Relaxed structures from a DFT study of these cases:
- MoCl5 adsorbed on a full inhibitor layer of acetic acid (bound by AcOH → C2H3O2* + ½ H2; 6.7 per nm²) on bare Cu(111)
- the reaction [C2H3O2]* + MoCl5 → Cl* + [C2H3O2]MoCl4* at a full inhibitor layer of acetic acid (bound by AcOH → C2H3O2* + ½ H2; 6.7 per nm²) on bare Cu(111)
- the reaction MoCl5 → MoCl4* + Cl* at a full inhibitor layer of acetic acid (bound by AcOH → C2H3O2* + ½ H2; 6.7 per nm²) on bare Cu(111)
- MoCl5 adsorbed on a full inhibitor layer of acetic acid (bound by AcOH → C2H3O2* + ½ H2; 6.7 per nm²), less one molecule per cell, on bare Cu(111)
- the reaction MoCl5 → MoCl4* + Cl* at a full inhibitor layer of acetic acid (bound by AcOH → C2H3O2* + ½ H2; 6.7 per nm²), less one molecule per cell, on bare Cu(111)
- the reaction [C2H3O2]* + MoCl5 → Cl* + [C2H3O2]MoCl4* at a full inhibitor layer of acetic acid (bound by AcOH → C2H3O2* + ½ H2; 6.7 per nm²), less one molecule per cell, on bare Cu(111)
- the reaction MoCl5 → MoCl5* (between the inhibitors) at a full inhibitor layer of acetic acid (bound by AcOH → C2H3O2* + ½ H2; 6.7 per nm²), less one molecule per cell, on bare Cu(111)

They can include metastable forms and reference structures, such as a clean host or a free molecule. Learned potentials proposed many of the starting structures, and made any amorphous part.

A slab (C18Cl5Cu108H27MoO18, net moment 2.4 μB), relaxed in r2SCAN+rVV10 with the first 54 atoms held:
177
Lattice="13.0813 0 0 -6.5407 11.3288 0 0 0 27.5" pbc="T T F"
Cu 2.907 0 6
Cu 7.267 0 6
Cu 11.628 0 6
Cu 0.727 1.259 6
Cu 5.087 1.259 6
Cu 9.448 1.259 6
Cu -1.454 2.518 6
Cu 2.907 2.518 6
Cu 7.267 2.518 6
Cu 0.727 3.776 6
Cu 5.087 3.776 6
Cu 9.448 3.776 6
Cu -1.454 5.035 6
Cu 2.907 5.035 6
Cu 7.267 5.035 6
Cu -3.634 6.294 6
Cu 0.727 6.294 6
Cu 5.087 6.294 6
Cu -1.454 7.553 6
Cu 2.907 7.553 6
Cu 7.267 7.553 6
Cu -3.634 8.811 6
Cu 0.727 8.811 6
Cu 5.087 8.811 6
Cu -5.814 10.07 6
Cu -1.453 10.07 6
Cu 2.907 10.07 6
Cu 1.454 0 8.055
Cu 5.814 0 8.055
Cu 10.174 0 8.055
Cu -0.727 1.259 8.055
Cu 3.634 1.259 8.055
Cu 7.994 1.259 8.055
Cu 1.454 2.518 8.055
Cu 5.814 2.518 8.055
Cu 10.174 2.518 8.055
Cu -0.727 3.776 8.055
Cu 3.634 3.776 8.055
Cu 7.994 3.776 8.055
Cu -2.907 5.035 8.055
Cu 1.454 5.035 8.055
Cu 5.814 5.035 8.055
Cu -0.727 6.294 8.055
Cu 3.634 6.294 8.055
Cu 7.994 6.294 8.055
Cu -2.907 7.553 8.055
Cu 1.454 7.553 8.055
Cu 5.814 7.553 8.055
Cu -5.087 8.811 8.055
Cu -0.727 8.811 8.055
Cu 3.634 8.811 8.055
Cu -2.907 10.07 8.055
Cu 1.454 10.07 8.055
Cu 5.814 10.07 8.055
Cu 2.181 1.239 10.101
Cu 6.5 1.248 10.092
Cu 10.924 1.232 10.108
Cu -0.001 2.502 10.127
Cu 4.344 2.512 10.108
Cu 8.725 2.494 10.105
Cu 2.158 3.753 10.084
Cu 6.532 3.755 10.094
Cu 10.895 3.768 10.113
Cu -0.013 5.042 10.139
Cu 4.35 5.011 10.117
Cu 8.718 5.015 10.081
Cu -2.203 6.281 10.114
Cu 2.171 6.259 10.079
Cu 6.52 6.278 10.122
Cu 4.354 7.519 10.104
Cu 8.697 7.518 10.121
Cu 0.015 7.558 10.103
Cu -2.194 8.797 10.146
Cu 2.183 8.814 10.115
Cu 6.516 8.809 10.12
Cu -4.366 10.01 10.107
Cu -0.02 10.052 10.146
Cu 4.342 10.07 10.11
Cu -6.525 11.315 10.119
Cu -2.197 11.291 10.103
Cu 2.154 11.306 10.087
Cu 7.197 0.036 12.107
Cu 4.988 1.242 12.111
Cu 9.497 1.22 12.07
Cu -1.441 2.523 12.139
Cu 2.87 2.501 12.115
Cu 7.272 2.47 12.113
Cu 5.125 3.72 12.142
Cu 9.457 3.716 12.147
Cu 2.888 4.988 12.1
Cu 7.253 5.001 12.087
Cu -1.416 7.489 12.086
Cu 2.884 7.492 12.063
Cu 7.183 7.542 12.133
Cu 4.994 8.771 12.101
Cu -3.655 11.254 12.083
Cu 0.736 1.314 12.167
Cu 0.678 3.811 12.165
Cu -1.446 5.032 12.187
Cu 5.045 6.231 12.185
Cu 9.442 6.222 12.154
Cu 0.734 6.292 12.162
Cu -3.622 8.672 12.192
Cu 0.746 8.868 12.179
Cu -1.481 10.038 12.213
Cu 7.268 10.023 12.152
Cu 2.872 10.099 12.17
Cu 5.163 11.299 12.15
O 2.585 3.806 13.748
O 1.947 6.826 13.803
O -4.622 10.604 13.766
O 9.389 0.052 13.891
O 7.343 0.918 13.953
O 4.422 1.139 14.003
Cl 8.551 4.884 13.965
O -1.04 7.602 13.951
O 4.403 8.926 13.978
O 5.581 10.821 14.045
O 1.146 1.325 14.148
O 5.518 3.804 14.059
O 4.958 5.974 14.13
O 7.135 7.882 14.066
O -3.716 8.016 14.091
O 1.329 8.949 14.13
O -1.438 10.34 14.163
Cl 11.011 2.581 14.301
C 8.431 0.596 14.521
C 1.572 0.228 14.559
C 1.77 7.861 14.558
C 4.947 9.883 14.605
C 4.855 0.139 14.659
O 0.623 3.987 14.725
C 5.349 4.901 14.669
C 8.245 7.891 14.667
C 1.86 3.77 14.803
O -1.459 5.599 14.761
C -1.334 6.864 14.917
H 3.416 2.847 15.87
C 8.601 0.886 15.977
H 3.21 7.454 16.016
C 2.141 7.676 15.988
H -1.996 8.495 16.036
C -4.83 11.257 16.013
C 5.102 0.359 16.125
C 2.565 3.493 16.083
Mo -1.064 3.995 16.058
C 5.694 4.929 16.131
C 4.826 9.897 16.097
H 5.852 1.144 16.21
H 8.145 1.845 16.221
H 6.774 5.084 16.205
C -1.516 7.539 16.237
C 8.229 7.679 16.152
H -3.982 10.594 16.169
H 9.653 0.901 16.251
H -5.732 10.726 16.322
H 8.661 6.694 16.357
H 1.612 6.811 16.397
H 3.776 9.791 16.362
H 8.088 0.105 16.545
H 2.937 4.446 16.468
H 7.212 7.709 16.533
H 5.351 9.032 16.506
H 5.216 10.822 16.515
H 4.201 0.722 16.617
H 1.779 0.831 16.61
H 5.467 3.976 16.604
H 5.19 5.748 16.64
H 1.918 8.562 16.578
H -1.089 10.778 16.609
H -0.534 7.731 16.672
H -4.231 8.411 16.662
H 1.893 3.079 16.83
H -2.075 6.925 16.936
Cl 9.946 4.309 17.097
Cl -0.578 2.024 17.219
Cl 0.156 5.217 17.666

A slab (C18Cl5Cu108H27MoO18, net moment 2.4 μB), relaxed in r2SCAN+rVV10 with the first 54 atoms held:
177
Lattice="13.0813 0 0 -6.5407 11.3288 0 0 0 27.5" pbc="T T F"
Cu 2.907 0 6
Cu 7.267 0 6
Cu 11.628 0 6
Cu 0.727 1.259 6
Cu 5.087 1.259 6
Cu 9.448 1.259 6
Cu -1.454 2.518 6
Cu 2.907 2.518 6
Cu 7.267 2.518 6
Cu 0.727 3.776 6
Cu 5.087 3.776 6
Cu 9.448 3.776 6
Cu -1.454 5.035 6
Cu 2.907 5.035 6
Cu 7.267 5.035 6
Cu -3.634 6.294 6
Cu 0.727 6.294 6
Cu 5.087 6.294 6
Cu -1.454 7.553 6
Cu 2.907 7.553 6
Cu 7.267 7.553 6
Cu -3.634 8.811 6
Cu 0.727 8.811 6
Cu 5.087 8.811 6
Cu -5.814 10.07 6
Cu -1.453 10.07 6
Cu 2.907 10.07 6
Cu 1.454 0 8.055
Cu 5.814 0 8.055
Cu 10.174 0 8.055
Cu -0.727 1.259 8.055
Cu 3.634 1.259 8.055
Cu 7.994 1.259 8.055
Cu 1.454 2.518 8.055
Cu 5.814 2.518 8.055
Cu 10.174 2.518 8.055
Cu -0.727 3.776 8.055
Cu 3.634 3.776 8.055
Cu 7.994 3.776 8.055
Cu -2.907 5.035 8.055
Cu 1.454 5.035 8.055
Cu 5.814 5.035 8.055
Cu -0.727 6.294 8.055
Cu 3.634 6.294 8.055
Cu 7.994 6.294 8.055
Cu -2.907 7.553 8.055
Cu 1.454 7.553 8.055
Cu 5.814 7.553 8.055
Cu -5.087 8.811 8.055
Cu -0.727 8.811 8.055
Cu 3.634 8.811 8.055
Cu -2.907 10.07 8.055
Cu 1.454 10.07 8.055
Cu 5.814 10.07 8.055
Cu 2.178 1.231 10.105
Cu 6.526 1.242 10.123
Cu 10.898 1.243 10.118
Cu -0.015 2.508 10.114
Cu 4.351 2.508 10.104
Cu 8.707 2.503 10.136
Cu 2.17 3.747 10.075
Cu 6.531 3.74 10.124
Cu 10.876 3.771 10.112
Cu -0.017 5.036 10.119
Cu 4.36 5.013 10.108
Cu 8.717 5.01 10.09
Cu -2.203 6.292 10.118
Cu 2.17 6.256 10.07
Cu 6.526 6.284 10.113
Cu 4.353 7.525 10.098
Cu 8.706 7.529 10.123
Cu -0.003 7.553 10.111
Cu 2.174 8.794 10.093
Cu 6.53 8.816 10.109
Cu -4.351 10.025 10.117
Cu -0.016 10.052 10.145
Cu 4.361 10.072 10.087
Cu -6.538 11.322 10.116
Cu -2.194 11.291 10.113
Cu 2.182 11.295 10.086
Cu -2.191 8.803 10.174
Cu 5.045 1.238 12.101
Cu 9.465 1.205 12.104
Cu 0.71 1.313 12.14
Cu -1.461 2.534 12.134
Cu 2.89 2.484 12.104
Cu 0.691 3.802 12.118
Cu 2.916 4.988 12.083
Cu 7.229 5.013 12.077
Cu 9.443 6.243 12.145
Cu 0.725 6.279 12.137
Cu -1.423 7.49 12.135
Cu 2.887 7.462 12.064
Cu 7.2 7.564 12.125
Cu 5.054 8.781 12.085
Cu 2.942 10.003 12.11
Cu 7.269 10.055 12.131
Cu -3.635 11.266 12.131
Cu 0.752 11.307 12.113
Cu 5.121 11.323 12.146
Cu 7.236 2.474 12.219
Cu 5.078 3.743 12.157
Cu 9.443 3.742 12.194
Cu -1.447 5.033 12.153
Cu 5.051 6.26 12.166
Cu -3.614 8.703 12.22
Cu 0.757 8.831 12.165
Cu -1.434 10.057 12.238
O 2.139 3.809 13.659
O 8.544 0.309 13.769
O 1.883 6.743 13.796
O 4.076 9.138 13.835
O -4.769 10.67 13.794
O 4.256 1.127 13.945
Cl 8.458 5.1 13.952
O -1.181 7.651 14.023
O 7.042 8.055 14.03
O 0.947 1.373 14.138
O 5.163 3.894 14.098
O 4.945 6.125 14.121
O -3.811 8.183 14.149
O 1.232 8.855 14.128
O 5.194 11.047 14.118
O 7.37 2.149 14.217
Cl 10.762 2.698 14.239
O -1.279 10.473 14.195
C 1.394 0.294 14.57
C 8.061 1.183 14.594
C 1.656 7.765 14.555
C 4.612 10.038 14.575
C 4.822 0.227 14.652
C 5.172 5.014 14.681
C 8.131 8.064 14.676
C 1.564 3.809 14.811
O 0.336 4.037 14.873
O -1.67 5.689 14.89
C -1.503 6.951 15.006
H 3.245 2.936 15.745
C 1.511 0.019 16.032
C 8.38 0.979 16.039
C 2.403 3.573 16.013
C 1.946 7.554 16.003
C 4.998 0.538 16.111
Mo -1.348 4.055 16.135
C 5.54 5.023 16.138
H 3.005 7.305 16.099
H -2.073 8.643 16.104
C 4.517 9.85 16.054
H 9.465 1.005 16.161
H 5.639 1.42 16.178
H 6.632 5.05 16.19
C 8.052 7.847 16.159
H -4.168 10.71 16.217
H 2.791 4.542 16.339
C -1.67 7.656 16.315
H 4.979 8.897 16.317
H 3.466 9.785 16.329
H -5.924 10.798 16.333
H 1.49 11.318 16.341
H 1.373 6.699 16.372
H 8.385 6.825 16.362
H 7.032 7.963 16.514
H 4.043 0.807 16.558
H 1.544 0.933 16.615
H 5.213 4.111 16.632
H 5.147 5.904 16.643
H 1.707 8.436 16.592
H 4.981 10.678 16.585
H -1.096 11.032 16.645
H 7.938 1.757 16.654
H -4.358 8.514 16.695
H 1.803 3.173 16.828
H -0.691 7.769 16.782
H -2.294 7.086 16.999
Cl 9.646 4.359 17.123
Cl -0.883 2.026 17.191
Cl -0.143 5.202 17.795

A slab (C18Cu108H27O18), relaxed in r2SCAN+rVV10 with the first 54 atoms held:
171
Lattice="13.0813 0 0 -6.5407 11.3288 0 0 0 25" pbc="T T F"
Cu 2.907 0 6
Cu 7.267 0 6
Cu 11.628 0 6
Cu 0.727 1.259 6
Cu 5.087 1.259 6
Cu 9.448 1.259 6
Cu -1.454 2.518 6
Cu 2.907 2.518 6
Cu 7.267 2.518 6
Cu 0.727 3.776 6
Cu 5.087 3.776 6
Cu 9.448 3.776 6
Cu -1.454 5.035 6
Cu 2.907 5.035 6
Cu 7.267 5.035 6
Cu -3.634 6.294 6
Cu 0.727 6.294 6
Cu 5.087 6.294 6
Cu -1.454 7.553 6
Cu 2.907 7.553 6
Cu 7.267 7.553 6
Cu -3.634 8.811 6
Cu 0.727 8.811 6
Cu 5.087 8.811 6
Cu -5.814 10.07 6
Cu -1.453 10.07 6
Cu 2.907 10.07 6
Cu 1.454 0 8.056
Cu 5.814 0 8.056
Cu 10.174 0 8.056
Cu -0.727 1.259 8.056
Cu 3.634 1.259 8.056
Cu 7.994 1.259 8.056
Cu 1.454 2.518 8.056
Cu 5.814 2.518 8.056
Cu 10.174 2.518 8.056
Cu -0.727 3.776 8.056
Cu 3.634 3.776 8.056
Cu 7.994 3.776 8.056
Cu -2.907 5.035 8.056
Cu 1.454 5.035 8.056
Cu 5.814 5.035 8.056
Cu -0.727 6.294 8.056
Cu 3.634 6.294 8.056
Cu 7.994 6.294 8.056
Cu -2.907 7.553 8.056
Cu 1.454 7.553 8.056
Cu 5.814 7.553 8.056
Cu -5.087 8.811 8.056
Cu -0.727 8.811 8.056
Cu 3.634 8.811 8.056
Cu -2.907 10.07 8.056
Cu 1.454 10.07 8.056
Cu 5.814 10.07 8.056
Cu 2.173 1.241 10.09
Cu 10.9 1.228 10.067
Cu 0.014 2.487 10.095
Cu 4.365 2.496 10.141
Cu 8.7 2.504 10.064
Cu 2.182 3.749 10.077
Cu 6.525 3.742 10.096
Cu 10.888 3.765 10.056
Cu 0.001 5.03 10.087
Cu 4.362 5.012 10.107
Cu 8.718 5.035 10.087
Cu -2.197 6.302 10.099
Cu 2.177 6.26 10.074
Cu 6.516 6.301 10.102
Cu 4.342 7.545 10.119
Cu -0.022 7.555 10.128
Cu 2.156 8.789 10.092
Cu -4.382 10.019 10.127
Cu 4.364 10.063 10.089
Cu -2.176 11.307 10.099
Cu 2.153 11.297 10.106
Cu 6.532 11.304 10.146
Cu 6.524 1.236 10.16
Cu 8.716 7.526 10.157
Cu -2.197 8.795 10.179
Cu 6.532 8.799 10.164
Cu -0.009 10.066 10.167
Cu 9.466 1.269 12.037
Cu 7.272 5.022 12.038
Cu -3.656 11.298 12.048
Cu 2.917 2.458 12.125
Cu 7.306 2.531 12.139
Cu 11.616 2.529 12.056
Cu 9.472 3.743 12.078
Cu 0.672 3.761 12.109
Cu -1.448 4.975 12.055
Cu 2.926 4.979 12.087
Cu 0.708 6.248 12.107
Cu 5.043 6.287 12.142
Cu 2.855 7.482 12.087
Cu 5.049 8.816 12.148
Cu 2.895 10.032 12.077
Cu 7.317 0.023 12.242
Cu 11.579 0.062 12.162
Cu 5.064 1.238 12.199
Cu 0.721 1.254 12.157
Cu 5.127 3.76 12.171
Cu 9.447 6.208 12.184
Cu -1.462 7.485 12.196
Cu 7.229 7.506 12.18
Cu -3.665 8.779 12.231
Cu 0.706 8.836 12.173
Cu -1.476 10.058 12.176
Cu 7.224 10.073 12.226
O 2.118 3.731 13.558
O 1.846 6.714 13.776
O 3.895 9.349 13.834
O 7.911 2.542 14.02
O 0.993 1.187 14.102
O 5.379 4.015 14.105
O -3.235 5.724 14.09
O 4.798 6.182 14.093
O -1.313 6.882 14.088
O 7.341 7.441 14.123
O -1.517 10.206 14.103
O 11.053 0.145 14.157
O 7.74 0.31 14.193
O 4.747 1.104 14.154
O -3.823 8.611 14.188
O 0.945 8.724 14.15
O 7.076 10.328 14.204
C 1.401 7.642 14.556
C 4.136 10.36 14.587
C 0.749 0.12 14.735
C 7.924 1.461 14.678
C 5.216 5.136 14.662
C -2.201 6.189 14.659
C 8.275 8.04 14.728
C -1.682 11.296 14.703
C 1.584 3.796 14.771
O 0.421 4.109 14.945
H 3.337 2.837 15.554
C 2.54 3.501 15.888
C 1.48 7.345 16.02
C 5.614 5.237 16.109
H 6.688 5.44 16.118
C -1.995 5.871 16.112
C 3.915 10.145 16.053
C 0.739 0.225 16.236
C 8.203 1.594 16.15
H 2.989 4.449 16.197
H -1.144 5.19 16.179
H 0.995 6.386 16.204
C 8.206 8.033 16.232
H 2.856 9.926 16.201
C -1.722 11.231 16.206
H 9.215 1.986 16.273
H 2.533 7.244 16.295
H 4.482 9.268 16.369
H 0.195 1.123 16.529
H -2.875 5.393 16.536
H -2.325 10.378 16.517
H 1.77 0.333 16.582
H 4.444 0.828 16.636
H 7.514 2.325 16.575
H 5.437 4.297 16.628
H 5.106 6.065 16.601
H 8.526 7.052 16.589
H 1.008 8.132 16.604
H 7.176 8.185 16.551
H 4.202 11.02 16.631
H -0.703 11.056 16.556
H 8.112 0.641 16.663
H 1.999 3.091 16.739
H -1.748 6.783 16.655
H -4.222 8.792 16.656
H 6.844 10.669 16.692

A slab (C18Cl5Cu108H27MoO18, net moment 2 μB), relaxed in r2SCAN+rVV10 with the first 54 atoms held:
177
Lattice="13.0813 0 0 -6.5407 11.3288 0 0 0 27.5" pbc="T T F"
Cu 2.907 0 6
Cu 7.267 0 6
Cu 11.628 0 6
Cu 0.727 1.259 6
Cu 5.087 1.259 6
Cu 9.448 1.259 6
Cu -1.454 2.518 6
Cu 2.907 2.518 6
Cu 7.267 2.518 6
Cu 0.727 3.776 6
Cu 5.087 3.776 6
Cu 9.448 3.776 6
Cu -1.454 5.035 6
Cu 2.907 5.035 6
Cu 7.267 5.035 6
Cu -3.634 6.294 6
Cu 0.727 6.294 6
Cu 5.087 6.294 6
Cu -1.454 7.553 6
Cu 2.907 7.553 6
Cu 7.267 7.553 6
Cu -3.634 8.811 6
Cu 0.727 8.811 6
Cu 5.087 8.811 6
Cu -5.814 10.07 6
Cu -1.453 10.07 6
Cu 2.907 10.07 6
Cu 1.454 0 8.055
Cu 5.814 0 8.055
Cu 10.174 0 8.055
Cu -0.727 1.259 8.055
Cu 3.634 1.259 8.055
Cu 7.994 1.259 8.055
Cu 1.454 2.518 8.055
Cu 5.814 2.518 8.055
Cu 10.174 2.518 8.055
Cu -0.727 3.776 8.055
Cu 3.634 3.776 8.055
Cu 7.994 3.776 8.055
Cu -2.907 5.035 8.055
Cu 1.454 5.035 8.055
Cu 5.814 5.035 8.055
Cu -0.727 6.294 8.055
Cu 3.634 6.294 8.055
Cu 7.994 6.294 8.055
Cu -2.907 7.553 8.055
Cu 1.454 7.553 8.055
Cu 5.814 7.553 8.055
Cu -5.087 8.811 8.055
Cu -0.727 8.811 8.055
Cu 3.634 8.811 8.055
Cu -2.907 10.07 8.055
Cu 1.454 10.07 8.055
Cu 5.814 10.07 8.055
Cu 2.187 1.231 10.128
Cu 6.518 1.272 10.095
Cu 10.899 1.258 10.063
Cu 0.002 2.474 10.108
Cu 8.708 2.507 10.093
Cu 2.182 3.747 10.102
Cu 6.508 3.764 10.096
Cu -0.022 5.021 10.097
Cu 8.714 5.017 10.082
Cu -2.196 6.279 10.137
Cu 2.175 6.258 10.118
Cu 6.523 6.314 10.116
Cu 4.349 7.52 10.129
Cu 8.7 7.536 10.13
Cu -0.008 7.554 10.093
Cu -2.181 8.795 10.124
Cu 2.194 8.78 10.099
Cu 6.539 8.806 10.117
Cu -4.354 10.031 10.127
Cu -0.006 10.048 10.068
Cu 4.346 10.048 10.086
Cu -2.184 11.318 10.12
Cu 2.175 11.311 10.066
Cu 6.531 11.303 10.093
Cu 4.344 2.503 10.176
Cu 10.887 3.777 10.154
Cu 4.342 5.017 10.157
Cu 7.259 0.035 12.032
Cu 7.238 5.05 12.036
Cu 9.423 1.259 12.064
Cu 7.251 2.506 12.137
Cu 11.63 2.5 12.141
Cu 0.678 3.733 12.08
Cu 9.391 6.223 12.127
Cu 0.704 6.267 12.077
Cu 0.761 8.829 12.09
Cu 5.044 8.816 12.088
Cu -1.388 10.045 12.114
Cu -5.817 10.076 12.136
Cu 2.879 10.072 12.126
Cu -3.589 11.263 12.137
Cu 5.07 11.324 12.068
Cu 0.694 1.237 12.156
Cu 5.11 1.245 12.194
Cu 2.864 2.465 12.187
Cu 9.457 3.75 12.158
Cu 5.086 3.759 12.2
Cu -1.479 4.984 12.241
Cu 2.834 4.974 12.181
Cu 5.081 6.266 12.191
Cu -1.44 7.528 12.152
Cu 2.903 7.477 12.154
Cu 7.242 7.6 12.215
Cu -3.588 8.752 12.169
O 8.322 3.241 13.766
O -0.128 7.135 13.758
O 1.712 9.538 13.795
O 0.618 0.02 13.866
Cl 10.387 0.45 13.951
O -3.082 8.193 14.007
O 5.044 9.01 14.009
O -1.058 10.101 14.027
O 5.355 1.008 14.12
O 2.743 2.556 14.14
O 5.435 3.9 14.137
O 2.481 4.78 14.11
O 5.385 6.136 14.128
O 9.004 6.19 14.071
O 2.711 7.569 14.13
O 7.167 8.331 14.121
O -3.729 11.054 14.098
O -1.324 5.32 14.238
C -0.564 6.245 14.584
C -3.625 7.228 14.628
C 2.234 8.637 14.555
C -4.861 11.25 14.585
C 2.673 3.68 14.708
C 5.577 5.025 14.693
C 6.073 8.682 14.653
C -1.174 11.19 14.651
C 8.715 2.895 14.938
Cl -0.344 2.707 15.085
O 9.878 3.171 15.306
H 6.747 2.287 15.469
H 8.02 1.069 15.659
C 7.771 2.127 15.795
H 1.011 6.165 15.954
C -0.064 6.362 15.987
C 2.273 8.959 16.014
C 1.557 0.062 16.069
C 6.074 5.044 16.112
H 7.167 5.068 16.062
C -3.661 7.326 16.121
C 5.955 8.738 16.147
H 2.98 9.781 16.147
C -1.274 11.106 16.149
C 2.816 3.718 16.201
H -0.202 7.383 16.343
H 1.296 9.313 16.341
H 0.524 0.134 16.39
H 2.077 0.977 16.358
H 5.163 8.048 16.439
H -3.754 8.368 16.42
H 5.633 9.736 16.446
H -1.772 10.179 16.426
H 4.731 0.637 16.545
H 3.553 2.981 16.516
H 3.105 4.714 16.532
H 8.617 6.724 16.535
H -2.721 6.937 16.518
H 5.776 4.149 16.65
H 5.743 5.937 16.635
H 2.589 8.101 16.601
H 6.884 8.474 16.644
H -4.481 10.556 16.557
H -0.269 11.1 16.578
H 1.86 3.459 16.663
H -0.548 5.657 16.658
H 7.92 2.369 16.847
Mo 11.282 2.772 16.835
Cl 10.449 0.755 17.415
Cl 10.279 4.487 17.947
Cl -0.054 2.637 18.381

A slab (C18Cl5Cu108H27MoO18, net moment 2 μB), relaxed in r2SCAN+rVV10 with the first 54 atoms held:
177
Lattice="13.0813 0 0 -6.5407 11.3288 0 0 0 27.5" pbc="T T F"
Cu 2.907 0 6
Cu 7.267 0 6
Cu 11.628 0 6
Cu 0.727 1.259 6
Cu 5.087 1.259 6
Cu 9.448 1.259 6
Cu -1.454 2.518 6
Cu 2.907 2.518 6
Cu 7.267 2.518 6
Cu 0.727 3.776 6
Cu 5.087 3.776 6
Cu 9.448 3.776 6
Cu -1.454 5.035 6
Cu 2.907 5.035 6
Cu 7.267 5.035 6
Cu -3.634 6.294 6
Cu 0.727 6.294 6
Cu 5.087 6.294 6
Cu -1.454 7.553 6
Cu 2.907 7.553 6
Cu 7.267 7.553 6
Cu -3.634 8.811 6
Cu 0.727 8.811 6
Cu 5.087 8.811 6
Cu -5.814 10.07 6
Cu -1.453 10.07 6
Cu 2.907 10.07 6
Cu 1.454 0 8.055
Cu 5.814 0 8.055
Cu 10.174 0 8.055
Cu -0.727 1.259 8.055
Cu 3.634 1.259 8.055
Cu 7.994 1.259 8.055
Cu 1.454 2.518 8.055
Cu 5.814 2.518 8.055
Cu 10.174 2.518 8.055
Cu -0.727 3.776 8.055
Cu 3.634 3.776 8.055
Cu 7.994 3.776 8.055
Cu -2.907 5.035 8.055
Cu 1.454 5.035 8.055
Cu 5.814 5.035 8.055
Cu -0.727 6.294 8.055
Cu 3.634 6.294 8.055
Cu 7.994 6.294 8.055
Cu -2.907 7.553 8.055
Cu 1.454 7.553 8.055
Cu 5.814 7.553 8.055
Cu -5.087 8.811 8.055
Cu -0.727 8.811 8.055
Cu 3.634 8.811 8.055
Cu -2.907 10.07 8.055
Cu 1.454 10.07 8.055
Cu 5.814 10.07 8.055
Cu 10.912 1.245 10.073
Cu 2.18 1.251 10.149
Cu 6.516 1.265 10.098
Cu 8.723 2.491 10.103
Cu 2.156 3.736 10.087
Cu 6.537 3.744 10.093
Cu 10.894 3.758 10.147
Cu -0.023 5.018 10.127
Cu 4.367 5.019 10.086
Cu 8.706 5.008 10.104
Cu -2.202 6.279 10.104
Cu 2.148 6.278 10.09
Cu 6.526 6.281 10.109
Cu 0.002 7.549 10.084
Cu 4.349 7.529 10.126
Cu 8.714 7.557 10.093
Cu -2.193 8.81 10.118
Cu 2.188 8.787 10.083
Cu 6.537 8.793 10.134
Cu -0.021 10.052 10.068
Cu 4.354 10.05 10.098
Cu -6.523 11.306 10.135
Cu -2.204 11.321 10.134
Cu 2.185 11.31 10.078
Cu -0.002 2.501 10.152
Cu 4.341 2.505 10.158
Cu -4.373 10.055 10.169
Cu 7.266 0.011 12.034
Cu 2.9 5.02 12.011
Cu 9.446 1.191 12.1
Cu 5.099 3.77 12.135
Cu 7.23 4.977 12.096
Cu 0.696 6.289 12.142
Cu 9.408 6.259 12.096
Cu -1.436 7.547 12.071
Cu 2.866 7.476 12.132
Cu 7.257 7.507 12.126
Cu 0.741 8.843 12.081
Cu 5.044 8.79 12.126
Cu 2.881 10.038 12.117
Cu -1.416 10.061 12.131
Cu 5.096 11.28 12.088
Cu 0.725 1.248 12.179
Cu 5.114 1.254 12.176
Cu 2.915 2.547 12.21
Cu 7.299 2.451 12.157
Cu 11.615 2.492 12.17
Cu 0.694 3.78 12.17
Cu 9.446 3.758 12.156
Cu -1.526 5 12.186
Cu 5.05 6.296 12.171
Cu -3.584 8.781 12.174
Cu 7.257 9.996 12.23
Cu -3.643 11.319 12.185
O 8.491 3.127 13.797
O 8.224 6.697 13.826
O -0.331 7.131 13.785
O 1.827 9.574 13.826
O 5.996 4.204 13.883
Cl 10.873 1.045 13.95
O 1.142 4.418 14.004
O 4.851 9.122 14.044
O 2.719 0.056 14.121
O 5.268 1.047 14.107
O 0.836 1.266 14.121
O 3.052 3.246 14.093
O -1.722 5.419 14.138
O 2.55 7.477 14.101
O -3.439 8.397 14.136
O -1.14 10.137 14.056
O 5.154 6.248 14.172
O 7.017 9.65 14.186
C 2.198 4.034 14.594
C 5.658 5.194 14.619
C -1.038 6.377 14.556
C -4.207 7.519 14.58
C 2.168 8.573 14.561
C 1.772 0.65 14.704
C 5.888 9.412 14.701
C -1.248 11.24 14.661
C 8.645 2.889 15.05
H 6.622 2.298 15.272
H 7.818 1.024 15.497
C 7.59 2.074 15.71
O 9.652 3.305 15.665
H 3.02 5.558 15.766
C 2.488 4.619 15.945
C -1.022 6.737 16.006
C 2.058 8.776 16.037
C 5.92 5.051 16.088
C 8.685 7.36 16.051
H -1.271 7.797 16.095
C 1.777 0.657 16.205
H 6.997 4.978 16.25
C 5.741 9.507 16.19
C -1.315 11.178 16.161
H 7.619 7.401 16.277
H 1.01 8.957 16.282
H 2.617 9.671 16.314
Cl -0.635 3.314 16.429
H 5.481 4.12 16.447
H 9.035 6.371 16.353
H -0.008 6.601 16.387
H -2.01 10.389 16.447
H 5.189 10.424 16.414
H 2.402 1.489 16.539
H 3.119 3.955 16.531
H 1.567 4.838 16.478
H 0.775 0.811 16.596
H 4.916 0.802 16.582
H 5.522 5.896 16.644
H -1.709 6.123 16.579
H 2.425 7.912 16.586
H -3.864 8.131 16.604
H 5.146 8.67 16.557
H -0.33 10.918 16.555
H -4.329 11.062 16.582
H 6.705 9.549 16.689
H 7.594 2.214 16.788
Cl 9.907 0.747 17.564
Mo 10.565 2.919 17.591
Cl 9.151 4.543 18.342
Cl -1.43 2.703 19.615
